Relaxed structures from a DFT study of the L10 TiAl(101) / 7 atomic planes of Ta-terminated rock-salt TaN(111) / L10 TiAl(101) junction

They can include metastable forms and reference structures, such as a clean host or a free molecule. Learned potentials proposed many of the starting structures, and made any amorphous part.

The stack (80 Al, 39 N, 52 Ta and 80 Ti atoms, net moment 2 μB), relaxed in r2SCAN under constraints:
251
Lattice="11.2349 0 0 -5.6174 9.8239 0 0 0 44" pbc="T T F"
Al 1.404 0.618 6.5
Al 4.213 0.618 6.5
Al 7.022 0.618 6.5
Al 9.831 0.618 6.5
Ti 0 3.074 6.5
Ti 2.809 3.074 6.5
Ti 5.617 3.074 6.5
Ti 8.426 3.074 6.5
Al -1.404 5.53 6.5
Al 1.404 5.53 6.5
Al 4.213 5.53 6.5
Al 7.022 5.53 6.5
Ti -2.809 7.986 6.5
Ti 0 7.986 6.5
Ti 2.809 7.986 6.5
Ti 5.617 7.986 6.5
Ti 0 1.477 8.815
Ti 2.809 1.477 8.815
Ti 5.617 1.477 8.815
Ti 8.426 1.477 8.815
Al -1.404 3.933 8.815
Al 1.404 3.933 8.815
Al 4.213 3.933 8.815
Al 7.022 3.933 8.815
Ti -2.809 6.389 8.815
Ti 0 6.389 8.815
Ti 2.809 6.389 8.815
Ti 5.617 6.389 8.815
Al -4.213 8.845 8.815
Al -1.404 8.845 8.815
Al 1.404 8.845 8.815
Al 4.213 8.845 8.815
Al 1.413 2.338 11.146
Al 4.21 2.327 11.136
Al 7.021 2.34 11.122
Al 9.845 2.349 11.136
Ti 0.001 4.805 11.145
Ti 2.818 4.806 11.146
Ti 5.622 4.782 11.134
Ti 8.422 4.793 11.138
Al -1.429 7.257 11.139
Al 1.389 7.259 11.106
Al 4.226 7.256 11.117
Ti -0.013 9.711 11.131
Ti 2.813 9.718 11.103
Ti 5.619 9.699 11.131
Al 7.013 7.255 11.153
Ti -2.821 9.695 11.156
Ti 2.798 8.154 13.342
Al 4.194 0.724 13.446
Al 6.987 0.766 13.403
Al 9.811 0.819 13.447
Al 1.439 5.684 13.434
Al 4.251 5.7 13.442
Ti -0.043 8.089 13.422
Al 1.41 0.773 13.455
Ti 2.859 3.229 13.484
Ti 5.621 3.192 13.454
Ti 0.047 3.262 13.487
Ti 8.417 3.25 13.454
Al -1.405 5.67 13.478
Al 7.007 5.691 13.483
Ti -2.853 8.13 13.515
Ti 5.585 8.196 13.472
Al 1.272 8.99 15.528
Ti 2.889 6.774 15.597
Ti 8.216 1.677 15.747
Al 4.042 9.194 15.745
Ti 2.843 1.535 15.827
Ti 5.496 1.524 15.791
Ti 0.03 1.61 15.762
Al -1.345 3.961 15.82
Al 1.682 4.091 15.848
Al 4.298 4.178 15.843
Ti 0.139 6.332 15.764
Ti -2.759 6.393 15.804
Ti 5.637 6.675 15.754
Al 6.974 4.081 15.884
Al -1.416 8.746 15.859
Al -4.247 8.98 15.908
Ta 2.013 9.192 18.036
Ta 1.358 0.862 18.148
Ta 9.647 1.568 18.092
Ta -2.557 4.66 18.135
Ta 5.694 5.272 18.115
Ta 2.59 5.994 18.104
Ta 4.91 8.337 18.128
Ta 4.374 0.224 18.215
Ta 6.652 2.375 18.189
Ta 3.52 3.04 18.24
Ta 0.354 3.923 18.16
Ta -3.411 7.654 18.226
Ta -0.499 7.002 18.254
N 0.201 8.783 19.182
N 1.641 2.638 19.322
N 3.127 7.691 19.346
N -1.292 3.27 19.417
N 3.916 4.939 19.443
N 0.936 5.683 19.449
N 6.026 7.006 19.37
N 10.914 0.348 19.481
N 7.881 1.121 19.456
N 4.98 1.784 19.492
N -2.2 6.376 19.516
N -2.934 9.454 19.455
N 7.082 4.134 19.551
Ta 5.238 3.624 20.477
Ta -0.819 5.085 20.499
Ta 3.484 9.515 20.48
Ta 3.075 1.492 20.584
Ta 1.327 7.541 20.627
Ta -1.481 8.19 20.608
Ta -4.648 8.755 20.646
Ta 6.183 0.418 20.746
Ta 2.206 4.233 20.712
Ta 0.089 2.174 20.794
Ta 8.382 2.838 20.848
Ta 7.308 6.005 20.772
Ta 4.421 6.585 20.825
N 9.636 1.353 21.844
N 6.499 2.315 21.838
N 2.516 6.107 21.823
N 4.272 0.161 21.866
N 1.423 0.723 21.897
N 0.422 4.11 21.939
N 4.845 8.52 21.944
N 3.713 3.088 21.978
N -2.485 4.764 21.97
N 5.769 5.142 21.979
N -0.335 6.875 21.974
N -3.179 7.749 21.953
N 2.02 9.165 22.041
Ta 1.769 2.668 22.959
Ta 6.175 7.091 22.989
Ta -1.201 3.259 23.076
Ta 3.981 4.99 23.123
Ta 0.16 8.825 23.088
Ta 7.947 1.208 23.214
Ta 7.113 3.892 23.239
Ta 3.204 7.735 23.171
Ta 10.913 0.434 23.287
Ta 4.967 1.715 23.264
Ta 1.043 5.697 23.323
Ta -2.044 6.504 23.335
Ta -2.874 9.415 23.33
N 3.06 1.464 24.33
N 2.269 4.265 24.344
N 0.173 2.199 24.413
N 5.33 3.62 24.391
N -0.759 5.039 24.363
N 7.474 5.832 24.381
N 4.566 6.646 24.444
N 1.332 7.465 24.435
N -4.679 8.894 24.381
N 3.585 9.62 24.44
N -1.467 8.316 24.499
N 6.395 0.537 24.583
N 8.508 2.846 24.589
Ta 3.63 3.188 25.625
Ta 5.811 5.388 25.648
Ta 2.715 6.057 25.606
Ta -3.311 7.744 25.645
Ta 4.518 0.312 25.665
Ta 1.432 0.867 25.693
Ta 6.734 2.421 25.745
Ta 0.56 3.871 25.694
Ta -0.441 6.864 25.668
Ta 9.767 1.533 25.757
Ta -2.438 4.666 25.76
Ta 4.941 8.35 25.759
Ta 2.006 8.945 25.798
Al 6.055 7.024 27.94
Al 3.183 1.931 27.985
Al 0.444 2.125 27.971
Ti 1.884 4.602 28.046
Ti 4.529 4.56 28.02
Al -2.321 6.8 27.975
Al 3.331 7.238 27.987
Al 8.703 2.252 28.113
Ti -0.918 4.518 28.094
Ti 7.267 4.539 28.063
Al 0.702 7.061 28.075
Ti -3.716 9.33 28.069
Ti 4.675 9.652 28.123
Al 5.802 2.081 28.193
Ti -0.943 9.198 28.159
Ti 1.802 9.73 28.291
Ti 7.429 6.199 30.344
Ti 1.8 1.245 30.364
Ti 4.588 1.199 30.414
Ti 10.228 1.326 30.396
Al 0.443 3.734 30.396
Al 3.222 3.683 30.376
Al 5.995 3.718 30.399
Al 8.825 3.77 30.386
Ti -0.936 6.201 30.362
Ti 1.887 6.174 30.399
Ti 4.639 6.159 30.384
Al -2.402 8.589 30.415
Al 0.448 8.618 30.449
Al 6.023 8.628 30.374
Al 3.261 8.658 30.413
Ti 7.405 1.284 30.499
Al 0.412 0.366 32.705
Al 3.209 0.361 32.718
Al 8.856 0.369 32.738
Ti -0.986 2.826 32.715
Ti 1.823 2.825 32.7
Ti 4.634 2.825 32.698
Ti 7.443 2.839 32.739
Al -2.384 5.3 32.695
Al 0.426 5.288 32.706
Al 3.24 5.278 32.711
Al 6.042 5.291 32.704
Ti -3.801 7.731 32.701
Ti -0.991 7.735 32.719
Ti 1.837 7.744 32.713
Ti 4.643 7.725 32.718
Al 6.022 0.364 32.75
Al 0.42 1.957 35.033
Al 3.229 1.957 35.033
Al 6.038 1.957 35.033
Al 8.846 1.957 35.033
Ti -0.984 4.413 35.033
Ti 1.825 4.413 35.033
Ti 4.633 4.413 35.033
Ti 7.442 4.413 35.033
Al -2.389 6.869 35.033
Al 0.42 6.869 35.033
Al 3.229 6.869 35.033
Al 6.038 6.869 35.033
Ti -3.793 9.325 35.033
Ti -0.984 9.325 35.033
Ti 1.824 9.325 35.033
Ti 4.633 9.325 35.033
Ti 1.824 1.099 37.348
Ti 4.633 1.099 37.348
Ti 7.442 1.099 37.348
Ti 10.251 1.099 37.348
Al 0.42 3.555 37.348
Al 3.229 3.555 37.348
Al 6.038 3.555 37.348
Al 8.846 3.555 37.348
Ti -0.984 6.011 37.348
Ti 1.824 6.011 37.348
Ti 4.633 6.011 37.348
Ti 7.442 6.011 37.348
Al -2.389 8.467 37.348
Al 0.42 8.467 37.348
Al 3.229 8.467 37.348
Al 6.038 8.467 37.348

The stack (80 Al, 39 N, 52 Ta and 80 Ti atoms, net moment 3.1 μB), relaxed in r2SCAN under constraints:
251
Lattice="11.2349 0 0 -5.6174 9.8239 0 0 0 44" pbc="T T F"
Al 1.404 0.618 6.5
Al 4.213 0.618 6.5
Al 7.022 0.618 6.5
Al 9.831 0.618 6.5
Ti 0 3.074 6.5
Ti 2.809 3.074 6.5
Ti 5.617 3.074 6.5
Ti 8.426 3.074 6.5
Al -1.404 5.53 6.5
Al 1.404 5.53 6.5
Al 4.213 5.53 6.5
Al 7.022 5.53 6.5
Ti -2.809 7.986 6.5
Ti 0 7.986 6.5
Ti 2.809 7.986 6.5
Ti 5.617 7.986 6.5
Ti 0 1.477 8.815
Ti 2.809 1.477 8.815
Ti 5.617 1.477 8.815
Ti 8.426 1.477 8.815
Al -1.404 3.933 8.815
Al 1.404 3.933 8.815
Al 4.213 3.933 8.815
Al 7.022 3.933 8.815
Ti -2.809 6.389 8.815
Ti 0 6.389 8.815
Ti 2.809 6.389 8.815
Ti 5.617 6.389 8.815
Al -4.213 8.845 8.815
Al -1.404 8.845 8.815
Al 1.404 8.845 8.815
Al 4.213 8.845 8.815
Al 1.413 2.344 11.146
Al 4.21 2.334 11.136
Al 7.022 2.347 11.119
Al 9.847 2.355 11.135
Ti 0.002 4.811 11.147
Ti 2.819 4.812 11.147
Ti 5.623 4.788 11.134
Ti 8.424 4.799 11.138
Al -1.428 7.263 11.139
Al 1.389 7.264 11.105
Al 4.227 7.261 11.114
Ti -0.012 9.718 11.129
Ti 2.814 9.724 11.101
Ti 5.62 9.705 11.131
Al 7.015 7.26 11.153
Ti -2.82 9.7 11.156
Ti 2.801 8.164 13.337
Al 4.194 0.736 13.445
Al 6.989 0.779 13.398
Al 9.813 0.83 13.445
Al 1.44 5.696 13.434
Al 4.256 5.711 13.44
Ti -0.041 8.103 13.42
Al 1.41 0.786 13.457
Ti 2.86 3.242 13.485
Ti 5.625 3.203 13.451
Ti 0.049 3.273 13.487
Ti 8.421 3.262 13.452
Al -1.401 5.683 13.482
Al 7.01 5.703 13.484
Ti -2.853 8.143 13.515
Ti 5.586 8.207 13.471
Al 1.282 9.008 15.516
Ti 2.901 6.787 15.592
Ti 8.214 1.696 15.744
Al 4.041 9.212 15.739
Ti 5.498 1.536 15.785
Ti 0.023 1.628 15.762
Ti 2.838 1.553 15.827
Al -1.345 3.986 15.816
Al 4.303 4.187 15.836
Ti -2.758 6.418 15.806
Ti 0.151 6.36 15.771
Ti 5.642 6.692 15.754
Al -1.409 8.769 15.85
Al 1.683 4.11 15.853
Al 6.974 4.1 15.882
Al -4.246 9.001 15.91
Ta 1.989 9.208 18.03
Ta 9.637 1.587 18.094
Ta -2.568 4.676 18.131
Ta 5.672 5.291 18.115
Ta 2.553 6.039 18.104
Ta 4.891 8.362 18.129
Ta 4.355 0.254 18.203
Ta 1.347 0.888 18.153
Ta 6.64 2.394 18.186
Ta 3.504 3.067 18.235
Ta 0.34 3.945 18.158
Ta -3.433 7.671 18.234
Ta -0.517 7.021 18.258
N 0.169 8.817 19.173
N 1.628 2.675 19.33
N 7.863 1.141 19.449
N -1.306 3.287 19.416
N 3.882 4.958 19.416
N 6.006 7.026 19.37
N 3.118 7.715 19.367
N 10.903 0.362 19.481
N 4.963 1.811 19.489
N 7.069 4.149 19.548
N 0.918 5.692 19.453
N -2.219 6.392 19.515
N -2.948 9.466 19.451
Ta 5.22 3.653 20.483
Ta -0.837 5.101 20.499
Ta 3.473 9.543 20.465
Ta 3.059 1.503 20.577
Ta 1.29 7.558 20.612
Ta -1.497 8.201 20.6
Ta 6.167 0.438 20.744
Ta 2.205 4.261 20.724
Ta -4.663 8.764 20.657
Ta 0.073 2.19 20.797
Ta 8.367 2.846 20.845
Ta 7.294 6.014 20.766
Ta 4.421 6.559 20.817
N 6.48 2.334 21.829
N 2.507 6.159 21.82
N 4.254 0.17 21.859
N 1.406 0.734 21.894
N 9.625 1.357 21.851
N 0.41 4.125 21.933
N -3.19 7.762 21.949
N 4.79 8.487 21.937
N 3.7 3.085 21.979
N -2.501 4.77 21.966
N 5.776 5.143 21.991
N -0.352 6.891 21.975
N 2.01 9.153 22.025
Ta 1.752 2.678 22.961
Ta 6.169 7.094 22.983
Ta -1.213 3.266 23.069
Ta 3.972 4.995 23.102
Ta 0.141 8.846 23.087
Ta 7.924 1.203 23.201
Ta 7.1 3.89 23.243
Ta 3.153 7.735 23.235
Ta 10.906 0.425 23.282
Ta 4.956 1.723 23.261
Ta 1.033 5.705 23.314
Ta -2.072 6.508 23.328
Ta -2.895 9.43 23.329
N 3.049 1.475 24.326
N 2.261 4.276 24.34
N 0.155 2.201 24.405
N 5.312 3.626 24.387
N -0.774 5.05 24.359
N 7.455 5.828 24.384
N 4.563 6.636 24.44
N 1.277 7.475 24.444
N -4.694 8.884 24.38
N 3.571 9.628 24.437
N -1.487 8.322 24.487
N 6.381 0.541 24.588
N 8.497 2.834 24.581
Ta 3.613 3.191 25.624
Ta 2.692 6.072 25.601
Ta -3.323 7.743 25.641
Ta 4.502 0.317 25.665
Ta 1.418 0.865 25.681
Ta 6.717 2.428 25.743
Ta 0.543 3.874 25.69
Ta 5.796 5.386 25.651
Ta -0.46 6.869 25.667
Ta 9.758 1.534 25.752
Ta -2.452 4.661 25.758
Ta 4.931 8.349 25.756
Ta 1.997 8.951 25.787
Al 6.05 7.023 27.936
Al 3.184 1.925 27.982
Al 0.442 2.121 27.964
Ti 4.528 4.548 28.024
Ti 1.883 4.592 28.036
Al -2.329 6.799 27.969
Al 3.332 7.232 27.987
Al 8.692 2.244 28.111
Ti -0.925 4.51 28.09
Ti 7.261 4.533 28.065
Al 0.698 7.048 28.068
Ti -0.944 9.185 28.149
Ti -3.719 9.331 28.059
Ti 4.67 9.651 28.118
Al 5.805 2.068 28.193
Ti 1.803 9.713 28.29
Ti 1.797 1.245 30.357
Ti 4.584 1.194 30.411
Ti 10.226 1.319 30.394
Al 0.439 3.728 30.394
Al 3.219 3.677 30.377
Al 5.993 3.704 30.402
Al 8.821 3.757 30.387
Ti 4.639 6.148 30.383
Ti -0.942 6.196 30.356
Ti 1.884 6.17 30.393
Ti 7.426 6.191 30.351
Al -2.405 8.593 30.404
Al 0.442 8.612 30.445
Al 6.021 8.63 30.367
Al 3.262 8.65 30.411
Ti 7.403 1.274 30.497
Al 0.411 0.365 32.701
Al 3.207 0.36 32.714
Al 6.018 0.359 32.749
Al 8.856 0.364 32.737
Ti -0.988 2.82 32.715
Ti 1.82 2.822 32.699
Ti 4.633 2.819 32.699
Ti 7.441 2.831 32.74
Al -2.383 5.288 32.699
Al 0.424 5.284 32.703
Al 3.238 5.274 32.71
Al 6.039 5.279 32.709
Ti -3.802 7.724 32.699
Ti -0.997 7.731 32.717
Ti 1.835 7.741 32.711
Ti 4.647 7.72 32.714
Al 0.42 1.957 35.033
Al 3.229 1.957 35.033
Al 6.038 1.957 35.033
Al 8.846 1.957 35.033
Ti -0.984 4.413 35.033
Ti 1.825 4.413 35.033
Ti 4.633 4.413 35.033
Ti 7.442 4.413 35.033
Al -2.389 6.869 35.033
Al 0.42 6.869 35.033
Al 3.229 6.869 35.033
Al 6.038 6.869 35.033
Ti -3.793 9.325 35.033
Ti -0.984 9.325 35.033
Ti 1.824 9.325 35.033
Ti 4.633 9.325 35.033
Ti 1.824 1.099 37.348
Ti 4.633 1.099 37.348
Ti 7.442 1.099 37.348
Ti 10.251 1.099 37.348
Al 0.42 3.555 37.348
Al 3.229 3.555 37.348
Al 6.038 3.555 37.348
Al 8.846 3.555 37.348
Ti -0.984 6.011 37.348
Ti 1.824 6.011 37.348
Ti 4.633 6.011 37.348
Ti 7.442 6.011 37.348
Al -2.389 8.467 37.348
Al 0.42 8.467 37.348
Al 3.229 8.467 37.348
Al 6.038 8.467 37.348

One of the parted halves (40 Al, 39 N, 52 Ta and 40 Ti atoms), relaxed in r2SCAN with the first 32 atoms held:
171
Lattice="11.2349 0 0 -5.6174 9.8239 0 0 0 44" pbc="T T F"
Al 1.404 0.618 6.5
Al 4.213 0.618 6.5
Al 7.022 0.618 6.5
Al 9.831 0.618 6.5
Ti 0 3.074 6.5
Ti 2.809 3.074 6.5
Ti 5.617 3.074 6.5
Ti 8.426 3.074 6.5
Al -1.404 5.53 6.5
Al 1.404 5.53 6.5
Al 4.213 5.53 6.5
Al 7.022 5.53 6.5
Ti -2.809 7.986 6.5
Ti 0 7.986 6.5
Ti 2.809 7.986 6.5
Ti 5.617 7.986 6.5
Ti 0 1.477 8.815
Ti 2.809 1.477 8.815
Ti 5.617 1.477 8.815
Ti 8.426 1.477 8.815
Al -1.404 3.933 8.815
Al 1.404 3.933 8.815
Al 4.213 3.933 8.815
Al 7.022 3.933 8.815
Ti -2.809 6.389 8.815
Ti 0 6.389 8.815
Ti 2.809 6.389 8.815
Ti 5.617 6.389 8.815
Al -4.213 8.845 8.815
Al -1.404 8.845 8.815
Al 1.404 8.845 8.815
Al 4.213 8.845 8.815
Al 1.405 2.345 11.13
Al 7.029 2.346 11.146
Al 9.829 2.335 11.139
Al 4.223 2.353 11.142
Ti 0.01 4.779 11.123
Ti 2.802 4.795 11.131
Ti 5.613 4.804 11.135
Ti 8.44 4.802 11.128
Al -1.389 7.249 11.111
Al 4.187 7.251 11.13
Al 7.007 7.25 11.096
Ti -2.805 9.715 11.091
Ti -0.005 9.7 11.126
Ti 2.798 9.703 11.142
Ti 5.609 9.71 11.121
Al 1.394 7.251 11.15
Ti -2.821 8.139 13.326
Al 9.821 0.713 13.446
Al 1.368 0.759 13.399
Al 4.19 0.809 13.44
Al 7.027 0.763 13.441
Al -1.37 5.681 13.426
Al 7.063 5.659 13.404
Ti 5.576 8.071 13.409
Ti 0.006 3.189 13.455
Ti 2.794 3.245 13.459
Ti 8.476 3.209 13.475
Ti 5.654 3.256 13.485
Al 4.204 5.648 13.452
Al 1.387 5.675 13.472
Ti 2.763 8.116 13.51
Ti -0.035 8.188 13.476
Al -4.341 8.964 15.514
Ti -2.738 6.746 15.581
Ti 2.605 1.651 15.742
Ti 5.749 6.302 15.724
Ti 0.023 6.633 15.744
Ti -0.119 1.493 15.812
Ti 8.461 1.508 15.811
Ti 5.668 1.595 15.75
Al 4.278 3.921 15.819
Al 7.285 4.062 15.825
Al -1.332 4.156 15.837
Ti 2.866 6.347 15.81
Al -1.564 9.167 15.752
Al 1.353 4.042 15.879
Al 4.206 8.72 15.857
Al 1.374 8.941 15.889
Ta -3.59 9.168 18.018
Ta 6.994 0.799 18.134
Ta 4.024 1.487 18.064
Ta 3.064 4.6 18.148
Ta 0.086 5.219 18.094
Ta -2.998 5.9 18.063
Ta -0.713 8.266 18.141
Ta 10.036 0.166 18.237
Ta 1.044 2.342 18.21
Ta 6.008 3.833 18.196
Ta 5.137 6.953 18.231
Ta 2.219 7.614 18.233
Ta 9.171 2.992 18.258
N 5.874 8.677 19.176
N 7.288 2.518 19.285
N 0.42 6.942 19.335
N -2.552 7.674 19.273
N 4.365 3.185 19.373
N 6.548 5.728 19.417
N 2.698 9.448 19.441
N 5.316 0.352 19.466
N 2.304 1.097 19.463
N -0.613 1.752 19.51
N -1.649 4.958 19.452
N 3.433 6.331 19.495
N 1.448 4.154 19.55
Ta -0.386 3.607 20.49
Ta 4.813 5.051 20.517
Ta -2.065 9.484 20.52
Ta 0.614 0.37 20.645
Ta 8.723 1.462 20.572
Ta 7.804 4.261 20.562
Ta 4.125 8.176 20.561
Ta 0.989 8.758 20.562
Ta -1.238 6.705 20.744
Ta -4.244 7.511 20.689
Ta 5.771 2.158 20.794
Ta 2.838 2.93 20.786
Ta 1.681 6.023 20.773
N 7.074 0.709 21.834
N -3.044 6.009 21.803
N 10.043 0.163 21.925
N 4.01 1.396 21.854
N 0.977 2.328 21.888
N 9.214 3.16 21.947
N -0.002 5.2 21.919
N 5.216 6.795 21.868
N 6.141 4.125 21.961
N 3.092 4.812 21.969
N 2.431 7.799 21.952
N -0.651 8.614 21.965
N -3.602 9.344 22.037
Ta 7.307 2.611 23.03
Ta 4.386 3.368 23.019
Ta 0.55 7.11 22.989
Ta -2.395 7.853 23.049
Ta 5.889 8.591 23.065
Ta 5.393 0.455 23.327
Ta 2.368 1.243 23.337
Ta -0.662 1.895 23.324
Ta 1.426 4.07 23.267
Ta -1.716 5.083 23.305
Ta 6.569 5.808 23.322
Ta 3.567 6.513 23.328
Ta 2.732 9.491 23.323
N 7.814 4.309 24.349
N 0.616 0.484 24.359
N 8.721 1.582 24.376
N -0.437 3.778 24.368
N 4.838 5.043 24.384
N 1.797 5.927 24.41
N 4.188 8.333 24.414
N 0.923 8.786 24.375
N -2.012 9.581 24.377
N 5.72 2.384 24.468
N 2.882 3.104 24.542
N -1.048 6.857 24.451
N -4.036 7.652 24.496
Ta 7.071 0.917 25.521
Ta 1.016 2.471 25.501
Ta -2.893 6.242 25.531
Ta 5.329 6.973 25.542
Ta 10.066 0.248 25.587
Ta 4.061 1.714 25.571
Ta 9.228 3.219 25.626
Ta 0.141 5.485 25.598
Ta 2.329 7.79 25.571
Ta 6.231 4.046 25.703
Ta 3.185 4.838 25.702
Ta -0.736 8.551 25.714
Ta -3.732 9.364 25.711

One of the parted halves (40 Al, 39 N, 52 Ta and 40 Ti atoms, net moment 5.1 μB), relaxed in r2SCAN with the first 32 atoms held:
171
Lattice="11.2349 0 0 -5.6174 9.8239 0 0 0 44" pbc="T T F"
Al 1.404 0.618 6.5
Al 4.213 0.618 6.5
Al 7.022 0.618 6.5
Al 9.831 0.618 6.5
Ti 0 3.074 6.5
Ti 2.809 3.074 6.5
Ti 5.617 3.074 6.5
Ti 8.426 3.074 6.5
Al -1.404 5.53 6.5
Al 1.404 5.53 6.5
Al 4.213 5.53 6.5
Al 7.022 5.53 6.5
Ti -2.809 7.986 6.5
Ti 0 7.986 6.5
Ti 2.809 7.986 6.5
Ti 5.617 7.986 6.5
Ti 0 1.477 8.815
Ti 2.809 1.477 8.815
Ti 5.617 1.477 8.815
Ti 8.426 1.477 8.815
Al -1.404 3.933 8.815
Al 1.404 3.933 8.815
Al 4.213 3.933 8.815
Al 7.022 3.933 8.815
Ti -2.809 6.389 8.815
Ti 0 6.389 8.815
Ti 2.809 6.389 8.815
Ti 5.617 6.389 8.815
Al -4.213 8.845 8.815
Al -1.404 8.845 8.815
Al 1.404 8.845 8.815
Al 4.213 8.845 8.815
Al 1.406 2.346 11.129
Al 9.836 2.341 11.143
Al 4.224 2.353 11.142
Al 7.028 2.35 11.149
Ti 0.02 4.783 11.135
Ti 5.604 4.803 11.146
Ti 8.439 4.805 11.142
Al -1.387 7.248 11.109
Al 7.005 7.247 11.094
Al 4.187 7.252 11.138
Ti -2.807 9.716 11.097
Ti -0.004 9.706 11.138
Ti 5.614 9.711 11.138
Ti 2.806 4.792 11.152
Al 1.398 7.254 11.154
Ti 2.804 9.711 11.153
Ti -2.831 8.153 13.323
Al 1.374 0.783 13.412
Al -1.366 5.7 13.439
Al 7.059 5.679 13.422
Ti 5.574 8.088 13.416
Al 9.822 0.738 13.462
Al 4.189 0.829 13.452
Al 7.029 0.787 13.455
Ti 0.008 3.208 13.47
Ti 8.477 3.227 13.48
Ti 2.8 3.268 13.47
Ti 5.662 3.27 13.496
Al 1.393 5.702 13.49
Al 4.212 5.675 13.475
Ti 2.775 8.14 13.518
Ti -0.035 8.203 13.48
Al -4.342 9.01 15.522
Ti -2.728 6.787 15.592
Ti 5.761 6.341 15.744
Ti 8.462 1.542 15.815
Ti -0.125 1.554 15.818
Ti 5.661 1.626 15.757
Ti 2.611 1.69 15.753
Al 4.288 3.966 15.837
Al 7.287 4.097 15.836
Al -1.332 4.198 15.848
Ti 2.873 6.385 15.821
Ti 0.026 6.666 15.754
Al -1.569 9.208 15.767
Al 1.359 4.084 15.895
Al 4.21 8.754 15.871
Al 1.375 8.974 15.901
Ta -3.583 9.199 18.028
Ta 6.994 0.832 18.141
Ta 4.025 1.523 18.075
Ta 0.086 5.252 18.107
Ta -2.998 5.93 18.074
Ta 1.044 2.377 18.217
Ta 6.011 3.87 18.208
Ta 3.069 4.634 18.161
Ta 5.14 6.986 18.243
Ta 2.221 7.647 18.241
Ta -0.708 8.304 18.152
Ta 10.034 0.193 18.253
Ta 9.172 3.027 18.266
N 5.879 8.71 19.191
N 7.289 2.552 19.294
N 0.423 6.976 19.346
N -2.547 7.707 19.286
N 4.366 3.216 19.389
N 6.555 5.759 19.432
N 5.32 0.385 19.477
N 2.306 1.132 19.47
N -0.613 1.785 19.521
N -1.651 4.989 19.464
N 3.433 6.365 19.508
N 2.706 9.484 19.454
N 1.452 4.181 19.561
Ta -0.382 3.641 20.499
Ta 4.817 5.086 20.528
Ta -2.065 9.52 20.531
Ta 8.72 1.498 20.585
Ta 7.811 4.29 20.577
Ta 4.127 8.206 20.572
Ta 0.995 8.792 20.572
Ta 0.619 0.405 20.656
Ta -4.239 7.545 20.703
Ta 5.773 2.19 20.807
Ta 2.842 2.959 20.804
Ta 1.683 6.053 20.786
Ta -1.233 6.737 20.758
N 7.077 0.739 21.847
N -3.04 6.041 21.816
N 10.045 0.193 21.934
N 4.013 1.426 21.868
N 0.979 2.358 21.898
N 0 5.229 21.931
N 5.219 6.827 21.881
N 9.218 3.19 21.961
N 6.144 4.156 21.971
N 3.096 4.844 21.979
N 2.433 7.828 21.962
N -0.647 8.645 21.973
N -3.597 9.376 22.05
Ta 7.309 2.641 23.045
Ta 4.389 3.4 23.032
Ta 0.552 7.14 23
Ta -2.39 7.883 23.06
Ta 5.894 8.624 23.072
Ta 5.396 0.485 23.339
Ta -0.658 1.925 23.333
Ta 1.429 4.099 23.276
Ta -1.714 5.112 23.317
Ta 6.571 5.839 23.334
Ta 3.569 6.542 23.341
Ta 2.735 9.519 23.334
Ta 2.37 1.271 23.352
N 0.618 0.515 24.371
N 8.725 1.61 24.388
N -0.432 3.809 24.381
N 7.817 4.338 24.362
N 4.841 5.073 24.398
N 1.799 5.955 24.421
N 4.193 8.362 24.424
N 0.926 8.816 24.387
N -2.009 9.612 24.39
N 5.721 2.415 24.481
N -1.045 6.886 24.461
N -4.033 7.682 24.505
N 2.885 3.136 24.554
Ta 7.074 0.946 25.532
Ta 1.018 2.499 25.512
Ta -2.889 6.272 25.543
Ta 10.068 0.277 25.599
Ta 4.064 1.744 25.583
Ta 9.233 3.248 25.639
Ta 0.143 5.516 25.612
Ta 5.332 7.002 25.554
Ta 2.332 7.819 25.582
Ta 6.235 4.077 25.715
Ta 3.186 4.866 25.715
Ta -0.734 8.579 25.726
Ta -3.731 9.39 25.723

One of the parted halves (40 Al and 40 Ti atoms), relaxed in r2SCAN with the first 32 atoms held:
80
Lattice="11.2349 0 0 -5.6174 9.8239 0 0 0 44" pbc="T T F"
Al 1.831 1.202 35.018
Al 4.64 1.202 35.018
Al 7.449 1.202 35.018
Al 10.257 1.202 35.018
Ti 0.427 3.658 35.018
Ti 3.235 3.658 35.018
Ti 6.044 3.658 35.018
Ti 8.853 3.658 35.018
Al -0.978 6.114 35.018
Al 1.831 6.114 35.018
Al 4.64 6.114 35.018
Al 7.449 6.114 35.018
Ti -2.382 8.57 35.018
Ti 0.427 8.57 35.018
Ti 3.235 8.57 35.018
Ti 6.044 8.57 35.018
Ti 0.427 2.061 37.333
Ti 3.235 2.061 37.333
Ti 6.044 2.061 37.333
Ti 8.853 2.061 37.333
Al -0.978 4.517 37.333
Al 1.831 4.517 37.333
Al 4.64 4.517 37.333
Al 7.449 4.517 37.333
Ti -2.382 6.973 37.333
Ti 0.427 6.973 37.333
Ti 3.235 6.973 37.333
Ti 6.044 6.973 37.333
Al -3.786 9.429 37.333
Al -0.978 9.429 37.333
Al 1.831 9.429 37.333
Al 4.64 9.429 37.333
Al 1.835 1.002 28.019
Al 4.644 1.002 28.019
Al 7.453 1 28.02
Al 10.26 1.001 28.02
Al -0.975 5.912 28.02
Al 1.834 5.913 28.015
Al 4.644 5.912 28.018
Al 7.453 5.913 28.016
Ti 0.428 3.473 28.143
Ti 3.241 3.474 28.144
Ti 6.049 3.474 28.143
Ti 8.857 3.472 28.143
Ti -2.38 8.385 28.144
Ti 0.431 8.385 28.145
Ti 3.236 8.385 28.144
Ti 6.05 8.386 28.145
Ti 0.43 1.903 30.397
Ti 3.24 1.905 30.398
Ti 6.048 1.904 30.398
Ti 8.856 1.904 30.399
Al -0.975 4.365 30.381
Al 1.834 4.365 30.38
Al 4.644 4.365 30.381
Al 7.452 4.365 30.38
Ti -2.379 6.817 30.399
Ti 0.43 6.815 30.398
Ti 3.238 6.814 30.397
Ti 6.048 6.815 30.398
Al -3.783 9.278 30.381
Al -0.974 9.277 30.38
Al 1.834 9.277 30.382
Al 4.642 9.276 30.38
Ti 0.428 0.326 32.702
Ti 3.237 0.324 32.701
Ti 6.046 0.326 32.702
Ti 8.855 0.326 32.703
Al -0.975 2.783 32.705
Al 1.833 2.783 32.705
Al 4.642 2.782 32.706
Al 7.45 2.783 32.706
Ti -2.38 5.237 32.701
Ti 0.428 5.238 32.702
Ti 3.237 5.237 32.701
Ti 6.046 5.237 32.701
Al -3.785 7.695 32.706
Al -0.976 7.695 32.706
Al 1.833 7.695 32.705
Al 4.641 7.695 32.705
